Relaxed surfaces of SrTiCu2S4 (P2221)

Miller indices refer to the conventional cell with roughly a = 5.4 Å, b = 5.4 Å, c = 12.1 Å. A slab's termination, or an adsorbate's site, needn't be the most stable one. Unless it was free, the lattice is the bulk crystal's, which may come from another functional.

A (001) slab (8 Cu, 16 S, 4 Sr and 4 Ti atoms), relaxed in r2SCAN+rVV10:
32
Lattice="7.5883 0 0 0.0248 7.5882 0 0 0 27.6737" pbc="T T F"
Sr 1.061 6.623 8.271
S 2.991 4.865 9.393
S 6.737 4.85 9.414
S 2.854 1.016 9.46
S 6.83 0.999 9.496
Cu 2.93 2.978 10.689
Cu 6.779 2.967 10.718
Ti 4.866 4.842 10.675
Cu 2.981 6.746 10.801
Cu 6.793 6.71 10.842
Ti 1.071 1.079 10.86
S 4.825 2.993 11.985
S 1.039 2.969 12.077
S 4.851 6.632 12.083
S 1.077 6.8 12.175
Sr 2.844 4.824 13.812
Sr 6.562 0.966 13.861
S 4.591 2.74 15.499
S 0.834 2.765 15.596
S 4.772 6.553 15.591
S 0.823 6.567 15.688
Ti 2.724 2.727 16.814
Cu 4.688 4.611 16.831
Cu 4.639 0.835 16.873
Cu 0.819 0.874 16.985
Cu 0.842 4.613 16.956
Ti 6.561 6.532 16.999
S 2.781 0.943 18.214
S 2.81 4.555 18.177
S 6.521 0.82 18.28
S 6.547 4.661 18.26
Sr 4.769 2.754 19.403

A (001) slab (16 Cu, 32 S, 8 Sr and 8 Ti atoms), relaxed in r2SCAN+rVV10 with the first 34 atoms held:
64
Lattice="7.5883 0 0 0.0248 7.5882 0 0 0 39.9473" pbc="T T F"
Sr 6.584 1.008 13.837
Sr 2.802 4.802 13.837
S 0.909 2.762 15.589
S 4.602 2.76 15.588
S 0.82 6.554 15.588
S 4.715 6.557 15.589
Cu 0.847 0.844 16.905
Cu 4.631 0.834 16.905
Ti 2.745 2.736 16.905
Cu 0.849 4.628 16.905
Cu 4.654 4.639 16.905
Ti 6.551 6.53 16.905
S 6.557 0.799 18.222
S 2.765 0.9 18.222
S 2.775 4.593 18.222
S 6.572 4.694 18.222
Sr 4.811 2.787 19.974
Sr 1.029 6.581 19.974
S 2.898 1.032 21.726
S 6.793 1.034 21.725
S 3.011 4.828 21.725
S 6.704 4.826 21.726
Ti 1.062 1.058 23.042
Cu 2.959 2.95 23.042
Cu 6.764 2.96 23.042
Ti 4.868 4.852 23.042
Cu 6.766 6.744 23.042
Cu 2.982 6.754 23.042
S 1.041 2.894 24.358
S 4.838 2.995 24.359
S 4.848 6.689 24.358
S 1.056 6.789 24.359
Sr 6.584 1.008 26.11
Sr 2.802 4.802 26.11
Sr 1.062 6.602 8.278
S 2.859 1.02 9.45
S 6.724 4.847 9.418
S 2.995 4.861 9.408
S 6.828 1.001 9.475
Cu 2.936 2.972 10.699
Cu 6.766 2.959 10.714
Ti 4.865 4.843 10.696
Ti 1.068 1.08 10.838
Cu 6.782 6.719 10.83
Cu 2.99 6.756 10.798
S 4.824 2.989 12.007
S 1.029 2.963 12.071
S 4.852 6.642 12.09
S 1.074 6.802 12.148
S 4.59 2.742 27.8
S 0.841 2.774 27.876
S 0.826 6.568 27.941
S 4.762 6.552 27.857
Cu 4.629 0.826 29.149
Ti 2.723 2.73 29.109
Cu 4.678 4.623 29.117
Cu 0.825 0.868 29.248
Cu 0.85 4.626 29.233
Ti 6.561 6.533 29.251
S 6.524 0.815 30.54
S 2.777 0.939 30.498
S 2.808 4.558 30.472
S 6.551 4.674 30.53
Sr 4.789 2.754 31.67
